Relaxed point defects in Ba4HfO6 (R-3c)

Each is one defect in a periodic cell, named by the atoms that it adds and removes. Nearby atoms may have rearranged, and its site needn't be the most stable one. Unless it was free, the lattice is the bulk crystal's, which may come from another functional.

One O vacancy (Ba24Hf6O35, charge +2), loosely relaxed in r2SCAN:
65
Lattice="5.1949 8.9979 0 10.3899 0 0 0 0 -12.9105" pbc="T T T"
O 9.373 4.632 -12.019
O 12.052 5.894 -11.998
Ba 11.785 3.151 -11.888
Ba 7.022 6.089 -11.875
O 9.569 7.663 -11.91
Ba 5.126 2.917 -11.845
Ba 12.161 8.766 -11.767
O 9.61 1.372 -11.643
O 4.632 7.48 -11.648
Hf 10.323 6.019 -10.734
O 5.81 4.542 -9.888
O 6.228 1.588 -9.838
O 3.435 2.646 -9.849
Ba 8.521 3.216 -9.672
Ba 13.688 5.773 -9.675
Ba 5.332 8.977 -9.659
O 11.069 4.444 -9.576
O 8.646 6.15 -9.512
O 11.355 7.401 -9.514
Ba 9.06 8.951 -9.459
Hf 5.196 2.995 -8.628
O 14.599 7.645 -7.756
O 9.729 1.552 -7.72
O 6.951 8.799 -7.651
Ba 7.115 0.258 -7.512
Ba 1.888 2.758 -7.528
Ba 10.405 5.944 -7.512
Ba 6.654 5.974 -7.539
O 6.898 3.201 -7.421
O 4.148 4.372 -7.44
O 4.551 1.421 -7.35
Hf 5.219 8.995 -6.459
O 11.417 4.608 -5.489
O 8.688 5.773 -5.514
O 11.095 7.55 -5.535
Ba 5.197 3.045 -5.395
Ba 8.968 3.006 -5.386
Ba 13.7 6.253 -5.392
Ba 8.557 8.755 -5.399
O 8.718 0.18 -5.216
O 1.026 1.372 -5.225
O 5.874 7.409 -5.239
Hf 10.394 6.002 -4.291
O 4.176 1.63 -3.4
O 6.916 2.838 -3.385
O 4.508 4.601 -3.365
Ba 6.638 0.015 -3.288
Ba 7.074 5.749 -3.265
Ba 5.27 8.983 -3.269
Ba 12.267 3.278 -3.249
O 9.333 7.417 -3.109
O 9.704 4.439 -3.021
O 12.093 6.213 -3.046
Hf 5.207 3.002 -2.171
O 13.808 8.814 -1.261
Ba 3.333 0.274 -1.219
O 11.18 1.484 -1.117
Ba 8.497 2.826 -1.112
Ba 3.706 5.936 -1.117
Ba 10.333 6.119 -1.07
O 6.272 7.667 -1.079
O 5.862 1.403 -0.956
O 3.476 3.225 -0.958
O 6.238 4.357 -0.914
Hf 15.375 8.967 -0.121

One O vacancy (Ba24Hf6O35, charge +1, atomic moments summing to 0.3 μB), relaxed in r2SCAN:
65
Lattice="5.1949 8.9979 0 10.3899 0 0 0 0 -12.9105" pbc="T T T"
O 9.37 4.623 -12.008
O 12.093 5.839 -11.989
Ba 11.796 3.079 -11.87
Ba 7.037 6.153 -11.85
O 9.667 7.61 -11.948
Ba 5.136 2.951 -11.834
Ba 12.195 8.753 -11.786
O 9.497 1.38 -11.679
O 4.561 7.461 -11.677
Hf 10.36 6.004 -10.75
O 5.855 4.562 -9.862
O 6.231 1.607 -9.835
O 3.475 2.762 -9.808
Ba 8.517 3.241 -9.671
Ba 13.7 5.747 -9.678
Ba 5.236 8.994 -9.683
O 11.077 4.425 -9.552
O 8.673 6.163 -9.523
O 11.395 7.383 -9.521
Ba 9.031 8.969 -9.536
Hf 5.202 3.008 -8.608
O 9.719 1.571 -7.702
O 14.58 7.626 -7.716
O 6.927 8.804 -7.68
Ba 7.095 0.255 -7.524
Ba 1.887 2.752 -7.535
Ba 6.646 5.99 -7.532
Ba 10.402 5.968 -7.521
O 4.536 1.429 -7.353
O 6.918 3.208 -7.396
O 4.176 4.387 -7.392
Hf 0.015 -0.001 -6.474
O 11.417 4.611 -5.507
O 8.687 5.789 -5.522
O 11.083 7.564 -5.534
Ba 5.211 3.025 -5.384
Ba 8.959 3.005 -5.385
Ba 13.71 6.252 -5.388
Ba 8.532 8.753 -5.391
O 8.699 0.191 -5.231
O 1.028 1.377 -5.232
O 5.884 7.416 -5.24
Hf 10.394 6.001 -4.298
O 4.176 1.621 -3.393
O 6.913 2.821 -3.373
O 4.514 4.589 -3.372
Ba 6.633 0.01 -3.265
Ba 5.231 8.989 -3.275
Ba 12.27 3.26 -3.244
Ba 7.074 5.747 -3.246
O 12.101 6.21 -3.064
O 9.351 7.399 -3.093
O 9.707 4.432 -3.045
Hf 5.199 2.997 -2.158
O 13.83 8.81 -1.251
Ba 3.315 0.259 -1.166
O 11.12 1.521 -1.187
O 6.234 7.64 -1.158
Ba 8.499 2.81 -1.097
Ba 3.723 5.946 -1.098
Ba 10.374 6.065 -1.071
O 5.867 1.41 -0.936
O 3.474 3.209 -0.95
O 6.219 4.366 -0.91
Hf 15.423 8.975 -0.102

One Ba vacancy (Ba23Hf6O36, charge -2), loosely relaxed in r2SCAN:
65
Lattice="5.1949 8.9979 0 10.3899 0 0 0 0 -12.9105" pbc="T T T"
Hf 0.002 0.002 -12.742
O 9.382 4.604 -11.962
O 12.1 5.823 -11.967
O 9.689 7.568 -11.966
Ba 5.191 3.003 -11.845
Ba 11.829 2.974 -11.773
Ba 7.057 6.272 -11.777
Ba 12.287 8.756 -11.774
O 1.759 0.247 -11.737
O 9.299 1.4 -11.738
O 4.53 7.355 -11.738
Hf 10.393 5.999 -10.737
O 6.229 1.63 -9.863
O 3.489 2.79 -9.858
O 5.864 4.582 -9.861
Ba 3.518 0.003 -9.687
Ba 8.632 3.048 -9.679
Ba 3.438 5.956 -9.686
O 11.061 4.419 -9.509
O 8.689 6.212 -9.51
O 11.428 7.371 -9.51
Hf 5.196 3 -8.634
Ba 7.102 0.252 -7.596
O 9.727 1.645 -7.635
Ba 1.857 2.733 -7.593
Ba 6.633 6.02 -7.594
O 14.495 7.6 -7.633
O 6.953 8.752 -7.632
Ba 10.389 6 -7.523
O 4.493 1.432 -7.405
O 6.908 3.178 -7.407
O 4.19 4.394 -7.405
Hf 0.002 0.002 -6.627
O 11.416 4.622 -5.522
O 8.68 5.802 -5.522
O 11.073 7.578 -5.523
Ba 5.198 2.998 -5.416
Ba 8.97 2.966 -5.392
Ba 13.736 6.278 -5.383
Ba 8.474 8.756 -5.385
O 8.676 0.213 -5.237
O 1.044 1.382 -5.233
O 5.869 7.41 -5.237
Hf 10.391 6.001 -4.303
O 4.171 1.626 -3.393
O 6.898 2.798 -3.395
O 4.521 4.574 -3.396
Ba 10.388 0.002 -3.231
Ba 1.871 3.235 -3.234
Ba 7.058 5.77 -3.228
Ba 11.854 8.996 -3.23
O 9.714 4.425 -3.067
O 12.094 6.201 -3.065
O 9.366 7.373 -3.065
Hf 5.197 3.001 -2.157
O 11.065 1.591 -1.223
O 6.237 7.622 -1.227
O 13.869 8.788 -1.223
Ba 3.284 0.244 -1.072
Ba 8.535 2.72 -1.076
Ba 3.772 6.039 -1.077
Ba 10.388 5.997 -1.046
O 5.879 1.422 -0.936
O 3.489 3.198 -0.939
O 6.224 4.381 -0.936

One Hf vacancy (Ba24Hf5O36, charge -4), loosely relaxed in r2SCAN:
65
Lattice="5.1949 8.9979 0 10.3899 0 0 0 0 -12.9105" pbc="T T T"
O 9.339 4.658 -12.075
O 12.069 5.765 -12.081
O 9.753 7.579 -12.074
Ba 11.743 2.927 -11.972
Ba 7.06 6.364 -11.983
Ba 12.375 8.715 -11.971
Ba 5.206 3.005 -11.721
O 2.106 0.472 -11.416
O 8.923 1.588 -11.418
O 4.554 6.925 -11.411
Hf 10.388 5.998 -10.865
Ba 10.376 0.009 -10.061
O 6.092 1.576 -9.687
O 3.513 2.93 -9.69
O 5.98 4.489 -9.683
Ba 8.494 3.289 -9.624
O 11.015 4.4 -9.606
Ba 13.667 5.699 -9.615
O 8.688 6.251 -9.608
O 11.461 7.344 -9.611
Ba 9.009 8.992 -9.617
Hf 5.195 2.998 -8.488
O 9.724 1.575 -7.692
O 14.558 7.63 -7.695
O 6.889 8.791 -7.696
Ba 7.133 0.231 -7.583
Ba 1.831 2.714 -7.581
Ba 10.393 6.004 -7.637
Ba 6.624 6.056 -7.571
O 4.432 1.45 -7.233
O 6.921 3.113 -7.237
O 4.234 4.433 -7.235
Hf 0 0 -6.457
O 11.35 4.564 -5.683
O 8.668 5.89 -5.682
O 11.158 7.549 -5.682
Ba 8.96 2.944 -5.338
Ba 5.197 3 -5.281
Ba 13.756 6.283 -5.339
Ba 8.454 8.767 -5.338
O 8.694 0.208 -5.22
O 1.028 1.368 -5.221
O 5.861 7.426 -5.218
Hf 10.392 6.001 -4.429
Ba 6.582 0.007 -3.295
O 4.126 1.655 -3.308
O 6.896 2.747 -3.309
Ba 1.916 3.296 -3.302
O 4.568 4.598 -3.308
Ba 7.095 5.701 -3.299
O 9.606 4.512 -3.232
O 12.074 6.065 -3.226
O 9.497 7.425 -3.23
Ba 0.007 0.005 -2.851
Hf 5.197 3.001 -2.052
O 11.03 2.079 -1.503
O 6.667 7.413 -1.505
O 13.481 8.519 -1.5
Ba 10.38 5.994 -1.196
Ba 3.22 0.285 -0.946
Ba 8.524 2.636 -0.937
Ba 3.837 6.066 -0.941
O 5.838 1.423 -0.841
O 3.515 3.229 -0.836
O 6.241 4.345 -0.842

One Hf vacancy (Ba24Hf5O36, charge -3, atomic moments summing to 0.9 μB), relaxed in r2SCAN:
65
Lattice="5.1949 8.9979 0 10.3899 0 0 0 0 -12.9105" pbc="T T T"
O 9.342 4.646 -12.068
O 12.074 5.766 -12.071
O 9.752 7.577 -12.066
Ba 11.762 2.928 -11.958
Ba 12.362 8.712 -11.953
Ba 7.051 6.352 -11.941
Ba 5.201 3.003 -11.734
O 2.083 0.429 -11.429
O 8.973 1.611 -11.433
O 4.528 6.972 -11.414
Hf 10.394 5.998 -10.854
Ba 10.389 0.001 -10.03
O 6.112 1.579 -9.703
O 3.513 2.921 -9.706
O 5.977 4.497 -9.7
Ba 3.809 0.002 -9.617
Ba 8.493 3.3 -9.598
O 11.024 4.404 -9.601
Ba 13.673 5.701 -9.609
O 8.69 6.241 -9.606
O 11.453 7.348 -9.604
Hf 5.197 2.998 -8.503
O 9.716 1.568 -7.698
O 14.559 7.629 -7.694
O 6.885 8.793 -7.706
Ba 7.128 0.235 -7.57
Ba 1.835 2.709 -7.576
Ba 10.387 6.007 -7.617
Ba 6.619 6.051 -7.567
O 4.443 1.445 -7.251
O 6.923 3.125 -7.25
O 4.228 4.425 -7.248
Hf 0 0 -6.457
O 11.356 4.573 -5.669
O 8.665 5.876 -5.665
O 11.145 7.554 -5.663
Ba 8.968 2.947 -5.345
Ba 5.2 2.995 -5.3
Ba 13.749 6.29 -5.342
Ba 8.457 8.761 -5.346
O 8.7 0.206 -5.211
O 1.028 1.369 -5.223
O 5.868 7.43 -5.216
Hf 10.39 6 -4.412
Ba 6.586 0.001 -3.298
O 4.134 1.651 -3.315
O 6.895 2.76 -3.313
Ba 1.911 3.294 -3.31
O 4.56 4.596 -3.315
Ba 7.094 5.702 -3.312
O 9.607 4.504 -3.214
O 12.075 6.075 -3.209
O 9.478 7.423 -3.213
Ba 0.003 0.002 -2.881
Hf 5.192 3 -2.063
O 11.057 2.031 -1.499
O 6.617 7.395 -1.486
O 13.504 8.563 -1.488
Ba 10.385 5.997 -1.184
Ba 3.226 0.285 -0.967
Ba 8.53 2.648 -0.987
Ba 3.829 6.068 -0.954
O 5.836 1.423 -0.851
O 6.24 4.353 -0.85
O 3.511 3.23 -0.847

One interstitial O atom (Ba24Hf6O37, charge -2), loosely relaxed in r2SCAN:
67
Lattice="5.1949 8.9979 0 10.3899 0 0 0 0 -12.9105" pbc="T T T"
O 9.368 4.611 -12.068
O 9.694 7.546 -12.026
O 9.62 1.507 -11.899
Ba 11.852 3.04 -11.857
Ba 5.105 3.137 -11.896
O 12.123 5.814 -11.933
Ba 7.114 6.245 -11.9
O 1.848 0.243 -11.838
O 4.662 7.419 -11.818
Ba 12.327 8.769 -11.788
Hf 10.327 5.973 -10.756
O 5.905 1.717 -9.981
O 5.782 4.679 -9.874
O 3.365 2.957 -9.843
Ba 8.52 2.951 -9.752
Ba 3.783 0.025 -9.73
O 8.28 0.297 -9.732
Ba 13.705 5.974 -9.686
Ba 5.403 8.986 -9.732
O 10.955 4.379 -9.556
O 8.599 6.239 -9.592
O 11.241 7.323 -9.482
Hf 5.121 3.075 -8.681
Ba 7.112 0.264 -7.633
O 9.887 1.648 -7.584
Ba 10.313 5.935 -7.552
Ba 6.661 5.999 -7.59
O 14.748 7.571 -7.616
O 7.02 8.793 -7.61
Ba 1.908 2.793 -7.533
O 6.913 3.202 -7.512
O 4.46 1.516 -7.413
O 4.171 4.461 -7.363
Hf 0.091 0.008 -6.476
O 11.103 7.537 -5.563
Ba 5.294 3.02 -5.46
O 11.459 4.619 -5.545
O 8.72 5.766 -5.492
Ba 9.027 2.989 -5.381
Ba 13.777 6.273 -5.425
Ba 8.57 8.77 -5.402
O 8.739 0.206 -5.254
O 1.131 1.39 -5.175
O 5.983 7.424 -5.197
Hf 10.462 6.002 -4.315
O 4.277 1.637 -3.454
O 4.613 4.618 -3.463
O 6.984 2.805 -3.432
Ba 6.703 0.015 -3.263
Ba 1.954 3.235 -3.277
Ba 7.146 5.787 -3.26
Ba 5.238 8.988 -3.273
O 9.802 4.423 -3.062
O 12.184 6.227 -3.105
O 9.464 7.396 -3.083
Hf 5.268 3.032 -2.215
O 11.215 1.573 -1.386
O 6.329 7.616 -1.336
O 13.944 8.83 -1.284
Ba 3.399 0.261 -1.136
Ba 8.58 2.768 -1.116
Ba 10.499 6.031 -1.071
Ba 3.829 6.06 -1.148
O 5.915 1.502 -0.957
O 3.526 3.273 -1.049
O 6.275 4.417 -0.992
Hf 0.108 0.039 -0.073

One interstitial O atom (Ba24Hf6O37, charge -1, atomic moments summing to 0.9 μB), loosely relaxed in r2SCAN:
67
Lattice="5.1949 8.9979 0 10.3899 0 0 0 0 -12.9105" pbc="T T T"
O 9.373 4.637 -12.058
O 12.138 5.816 -11.981
O 9.724 7.567 -12.021
O 9.617 1.514 -11.903
Ba 11.873 3.018 -11.88
Ba 5.186 3.056 -11.883
Ba 7.108 6.27 -11.877
Ba 12.299 8.735 -11.913
O 1.812 0.198 -11.765
O 4.585 7.463 -11.746
Hf 10.381 5.993 -10.776
O 6.024 1.608 -9.927
O 3.464 2.852 -9.866
O 5.852 4.612 -9.878
O 8.049 0.646 -9.774
Ba 3.767 0.01 -9.721
Ba 0.06 0.103 -9.734
Ba 8.512 3.209 -9.739
Ba 13.712 5.877 -9.714
O 11.042 4.386 -9.581
O 8.659 6.209 -9.574
O 11.33 7.32 -9.507
Hf 5.151 3.066 -8.639
O 14.66 7.634 -7.695
O 6.973 8.804 -7.692
O 9.859 1.662 -7.586
Ba 10.379 5.939 -7.556
Ba 6.667 6.031 -7.593
Ba 7.067 0.275 -7.515
Ba 1.911 2.764 -7.537
O 6.91 3.199 -7.474
O 4.481 1.502 -7.38
O 4.19 4.445 -7.418
Hf 0.069 0.015 -6.489
O 11.116 7.541 -5.563
O 11.475 4.613 -5.543
O 8.73 5.777 -5.522
Ba 9.015 2.998 -5.383
Ba 5.267 3.051 -5.419
Ba 13.765 6.272 -5.423
Ba 8.572 8.763 -5.408
O 5.96 7.407 -5.26
O 8.742 0.191 -5.248
O 1.131 1.365 -5.203
Hf 10.458 5.999 -4.321
O 4.263 1.635 -3.44
O 6.972 2.813 -3.428
O 4.591 4.614 -3.423
Ba 6.702 0.011 -3.263
Ba 1.95 3.234 -3.269
Ba 7.144 5.765 -3.259
Ba 5.261 8.959 -3.275
O 9.789 4.419 -3.077
O 12.176 6.226 -3.105
O 9.441 7.391 -3.099
Hf 5.268 3.02 -2.198
O 11.239 1.539 -1.372
O 6.313 7.59 -1.295
O 13.953 8.815 -1.289
Ba 3.388 0.255 -1.129
Ba 8.595 2.769 -1.12
Ba 3.826 6.028 -1.132
Ba 10.468 6.019 -1.094
O 5.93 1.459 -0.968
O 3.545 3.236 -0.998
O 6.281 4.393 -0.97
Hf 0.1 0.029 -0.065

One interstitial Ba atom (Ba25Hf6O36, charge +2), loosely relaxed in r2SCAN:
67
Lattice="5.1949 8.9979 0 10.3899 0 0 0 0 -12.9105" pbc="T T T"
Hf 15.49 8.937 -12.854
O 12.034 5.858 -12.088
O 9.405 4.552 -12.013
Ba 5.051 2.913 -11.85
Ba 7.113 6.193 -11.897
O 9.661 7.592 -11.887
O 1.68 0.112 -11.707
O 4.482 7.366 -11.653
O 9.384 1.315 -11.531
Ba 11.792 2.718 -11.352
Ba 12.414 8.785 -11.359
Hf 10.369 5.958 -10.837
O 5.818 4.511 -9.885
O 6.215 1.604 -9.824
O 3.459 2.691 -9.764
Ba 3.294 5.676 -9.653
Ba 8.504 3.253 -9.645
O 8.663 6.119 -9.563
Ba 5.29 8.808 -9.624
Ba 8.97 8.902 -9.615
O 11.109 4.42 -9.526
O 11.415 7.336 -9.491
Hf 5.204 2.97 -8.603
O 9.77 1.519 -7.747
O 14.56 7.559 -7.648
O 6.941 8.72 -7.632
Ba 7.096 0.234 -7.544
Ba 1.891 2.713 -7.52
Ba 6.646 5.957 -7.525
Ba 10.364 5.977 -7.53
O 6.944 3.199 -7.429
O 4.175 4.366 -7.394
O 4.572 1.405 -7.32
Hf 5.212 8.96 -6.451
O 11.419 4.612 -5.579
Ba 8.981 3.042 -5.459
O 8.665 5.813 -5.49
O 11.109 7.527 -5.522
Ba 5.303 3.1 -5.434
Ba 13.707 6.245 -5.41
Ba 8.505 8.682 -5.394
O 8.663 0.259 -5.289
O 1.028 1.347 -5.25
O 5.825 7.433 -5.157
Hf 10.375 5.976 -4.219
Ba 6.631 0.198 -3.683
Ba 2.054 3.163 -3.722
O 4.205 1.604 -3.516
O 4.493 4.552 -3.413
O 6.886 2.811 -3.339
Ba 10.272 0.056 -3.21
O 9.702 4.317 -3.187
Ba 7.109 5.742 -3.165
O 12.047 6.085 -2.974
O 9.39 7.352 -3.03
Hf 5.115 2.986 -2.201
O 6.106 7.638 -1.255
Ba 3.039 0.38 -1.146
O 10.946 1.598 -1.136
Ba 11.062 4.305 -1.087
Ba 3.847 5.973 -1.083
Ba 11.037 7.62 -1.061
O 13.735 8.774 -1.13
O 5.745 1.335 -0.978
Ba 8.23 2.559 -0.983
O 3.344 3.161 -1.037
O 6.106 4.306 -0.895

One interstitial Hf atom (Ba24Hf7O36, charge +4), loosely relaxed in r2SCAN:
67
Lattice="5.1949 8.9979 0 10.3899 0 0 0 0 -12.9105" pbc="T T T"
Hf 15.445 8.901 -12.832
O 12.073 5.436 -12.348
O 9.817 4.18 -12.131
O 9.611 7.372 -11.993
Ba 4.804 3.146 -11.875
Ba 7.053 6.218 -11.934
O 4.439 7.251 -11.84
Ba 12.162 8.906 -11.667
O 6.838 8.949 -11.631
O 9.245 1.134 -11.45
Hf 10.395 5.838 -10.889
Ba 11.539 2.404 -10.835
O 6.115 1.627 -9.946
O 5.796 4.543 -9.847
O 3.432 2.71 -9.707
Ba 8.39 3.156 -9.691
Ba 3.246 5.616 -9.674
O 8.704 5.917 -9.739
O 11.428 7.267 -9.744
Ba 8.934 8.862 -9.674
Ba 5.104 8.53 -9.634
O 11.175 4.484 -9.446
Hf 5.184 2.935 -8.62
O 9.83 1.513 -7.873
O 6.925 8.65 -7.696
Ba 7.102 0.225 -7.596
Ba 10.274 6.045 -7.639
O 14.537 7.552 -7.551
O 6.99 3.12 -7.469
Ba 6.611 5.915 -7.514
O 4.576 1.373 -7.355
Ba 1.942 2.779 -7.436
O 4.248 4.334 -7.324
Hf 0.043 0.012 -6.478
O 11.006 7.663 -5.65
Ba 9.042 3.047 -5.632
O 11.332 4.689 -5.608
Ba 5.406 2.977 -5.438
O 8.685 5.708 -5.414
Ba 13.849 6.266 -5.427
Ba 8.491 8.795 -5.404
O 8.69 0.373 -5.303
O 1.046 1.46 -5.321
O 5.858 7.571 -5.086
Hf 10.499 6.197 -4.43
Ba 2.15 3.379 -3.723
Ba 6.764 0.192 -3.529
O 4.569 4.55 -3.468
O 4.231 1.65 -3.42
O 12.225 6.46 -3.345
Ba 10.368 0.34 -3.211
O 6.982 2.885 -3.235
Ba 7.066 5.913 -3.235
O 9.356 7.345 -3.162
Hf 5.245 3.027 -2.227
O 10.526 4.449 -2.21
Ba 3.832 6.087 -1.311
O 6.135 7.817 -1.349
Ba 10.842 7.08 -1.222
O 13.801 8.948 -1.219
Ba 3.104 0.443 -1.065
O 2.987 3.376 -1.074
O 6.036 4.419 -0.896
O 5.638 1.482 -0.844
Ba 8.275 2.672 -0.843
O 11.004 1.844 -0.739
Hf 11.412 3.843 -0.617

One interstitial Hf atom (Ba24Hf7O36, charge +3, atomic moments summing to 0.5 μB), loosely relaxed in r2SCAN:
67
Lattice="5.1949 8.9979 0 10.3899 0 0 0 0 -12.9105" pbc="T T T"
Hf 5.14 8.871 -12.791
O 12.098 5.545 -12.493
O 9.904 4.181 -12.12
O 9.681 7.401 -12.06
Ba 4.846 3.121 -11.868
Ba 6.994 6.165 -11.856
O 4.445 7.187 -11.857
Ba 12.117 8.807 -11.893
O 9.201 1.077 -11.48
O 6.822 8.784 -11.463
Hf 10.447 5.841 -10.935
Ba 11.486 2.257 -10.635
O 6.114 1.62 -9.942
O 5.815 4.573 -9.829
Ba 3.244 5.547 -9.805
O 8.753 5.944 -9.793
O 11.502 7.265 -9.808
O 3.452 2.722 -9.671
Ba 8.365 3.161 -9.728
Ba 8.933 8.868 -9.697
Ba 4.937 8.487 -9.606
O 11.193 4.511 -9.461
Hf 5.189 2.947 -8.616
O 9.72 1.536 -7.8
Ba 10.299 6.11 -7.727
O 6.857 8.695 -7.716
Ba 7.109 0.284 -7.598
O 6.998 3.151 -7.469
Ba 6.577 5.949 -7.494
O 14.502 7.59 -7.453
O 4.575 1.394 -7.358
Ba 1.934 2.865 -7.435
O 4.249 4.353 -7.298
Hf 10.391 0.075 -6.444
O 11.309 4.792 -5.669
O 11.057 7.783 -5.716
Ba 9.008 3.087 -5.568
O 8.651 5.786 -5.506
Ba 8.471 8.913 -5.458
Ba 5.429 2.966 -5.418
Ba 13.815 6.355 -5.372
O 1.057 1.541 -5.349
O 8.71 0.406 -5.17
O 5.852 7.64 -5.051
Hf 10.447 6.343 -4.583
Ba 2.151 3.487 -3.762
O 4.6 4.644 -3.523
O 4.236 1.708 -3.42
Ba 6.704 0.158 -3.251
O 7.006 2.93 -3.253
Ba 6.942 5.995 -3.33
O 9.287 7.481 -3.317
Ba 10.485 0.498 -3.153
O 11.97 6.362 -3.22
Hf 5.26 3.112 -2.22
O 10.586 3.842 -2.101
Ba 3.741 6.183 -1.339
Ba 10.056 6.244 -1.326
O 6.225 7.815 -1.333
O 13.925 8.988 -1.252
O 3.192 3.416 -1.218
Ba 3.232 0.41 -1.043
O 5.708 1.545 -0.894
O 6.081 4.48 -0.912
Ba 8.396 2.679 -0.832
O 11.244 1.696 -0.5
Hf 11.733 3.679 -0.475

O in place of one Ba atom (Ba23Hf6O37, charge -2), loosely relaxed in r2SCAN:
66
Lattice="5.1949 8.9979 0 10.3899 0 0 0 0 -12.9105" pbc="T T T"
Hf 0.092 0.061 -12.663
O 12.084 5.866 -11.963
O 9.399 4.604 -11.936
O 9.668 7.567 -11.947
O 1.903 0.528 -11.807
Ba 5.118 2.97 -11.83
Ba 11.845 3.083 -11.781
Ba 7.092 6.124 -11.803
O 4.273 7.229 -11.774
Ba 12.257 8.776 -11.782
O 9.271 1.393 -11.718
O 5.284 7.829 -10.843
Hf 10.399 6.023 -10.704
O 6.209 1.617 -9.852
O 5.863 4.548 -9.87
O 3.47 2.819 -9.806
Ba 3.427 0.012 -9.706
Ba 8.651 3.019 -9.662
Ba 13.812 5.961 -9.578
O 11.063 4.435 -9.476
O 8.683 6.219 -9.496
O 11.433 7.379 -9.482
Hf 5.194 2.984 -8.627
Ba 7.092 0.244 -7.574
O 9.727 1.636 -7.581
Ba 1.855 2.73 -7.572
Ba 6.619 6.033 -7.618
O 6.932 8.757 -7.585
Ba 10.372 6.008 -7.502
O 14.464 7.605 -7.548
O 4.487 1.433 -7.376
O 6.911 3.165 -7.4
O 4.209 4.406 -7.383
Hf 15.578 8.994 -6.563
O 11.42 4.62 -5.505
O 8.68 5.786 -5.499
O 11.065 7.579 -5.499
Ba 5.209 3.01 -5.404
Ba 8.964 2.957 -5.36
Ba 13.736 6.27 -5.359
Ba 8.474 8.757 -5.366
O 1.041 1.378 -5.173
O 5.878 7.39 -5.196
O 8.681 0.218 -5.149
Hf 10.392 5.997 -4.285
O 4.167 1.64 -3.395
O 6.898 2.815 -3.38
O 4.533 4.599 -3.385
Ba 6.669 0.004 -3.216
Ba 12.246 3.22 -3.223
Ba 7.084 5.732 -3.244
Ba 5.226 8.956 -3.169
O 9.341 7.356 -3.054
O 9.72 4.418 -3.049
O 12.092 6.208 -3.047
Hf 5.193 3.002 -2.153
O 11.038 1.575 -1.18
Ba 3.754 6.04 -1.159
O 13.867 8.797 -1.21
Ba 3.314 0.251 -1.079
Ba 8.538 2.681 -1.057
O 3.475 3.245 -0.964
Ba 10.381 5.996 -1.035
O 6.22 7.619 -1.047
O 5.854 1.423 -0.928
O 6.222 4.36 -0.914

O in place of one Ba atom (Ba23Hf6O37, charge -4), loosely relaxed in r2SCAN:
66
Lattice="5.1949 8.9979 0 10.3899 0 0 0 0 -12.9105" pbc="T T T"
Hf 10.355 0.077 -12.819
O 12.092 5.937 -12.097
O 9.686 7.695 -12.082
O 9.343 4.696 -12.021
O 1.707 0.321 -11.798
O 9.273 1.465 -11.835
Ba 5.167 3.08 -11.841
Ba 11.765 3.069 -11.829
Ba 7.032 6.344 -11.818
O 4.526 7.429 -11.793
Ba 12.257 8.838 -11.817
Hf 10.384 6.103 -10.79
O 6.061 1.616 -9.89
O 3.371 2.846 -9.944
O 5.851 4.567 -9.815
Ba 3.406 0.06 -9.727
O 11.153 4.569 -9.668
Ba 13.81 5.979 -9.698
O 8.682 6.411 -9.675
O 11.47 7.464 -9.658
Ba 8.55 3.153 -9.643
Hf 5.037 2.964 -8.632
O 9.625 1.428 -7.787
Ba 12.008 2.835 -7.662
O 6.884 8.59 -7.683
Ba 7.051 0.262 -7.62
O 9.006 4.33 -7.566
Ba 6.845 5.844 -7.577
Ba 10.462 6.172 -7.555
O 14.356 7.536 -7.636
O 4.202 1.432 -7.465
O 4.03 4.37 -7.438
O 6.609 2.919 -7.323
Hf 5.14 8.9 -6.71
Ba 8.928 3.027 -5.53
O 11.43 4.751 -5.464
O 0.997 1.424 -5.369
Ba 4.971 2.996 -5.413
O 8.643 6.078 -5.384
Ba 13.694 6.311 -5.373
O 11.035 7.723 -5.447
Ba 8.383 8.788 -5.437
O 8.645 0.178 -5.268
O 5.815 7.403 -5.208
Hf 10.348 6.112 -4.301
O 6.787 2.876 -3.435
O 4.46 4.653 -3.39
Ba 10.367 0.11 -3.317
O 4.062 1.704 -3.339
Ba 7.025 5.842 -3.259
Ba 6.628 0.075 -3.246
Ba 12.197 3.33 -3.229
O 9.67 4.503 -3.081
O 12.087 6.299 -3.027
O 9.373 7.503 -2.992
Hf 5.146 3.086 -2.165
O 11.019 1.693 -1.293
O 6.216 7.703 -1.295
O 13.844 8.866 -1.304
Ba 3.262 0.317 -1.108
Ba 8.49 2.799 -1.115
Ba 3.713 6.125 -1.107
Ba 10.345 6.06 -1.084
O 5.848 1.523 -0.943
O 3.445 3.306 -0.921
O 6.193 4.46 -0.943
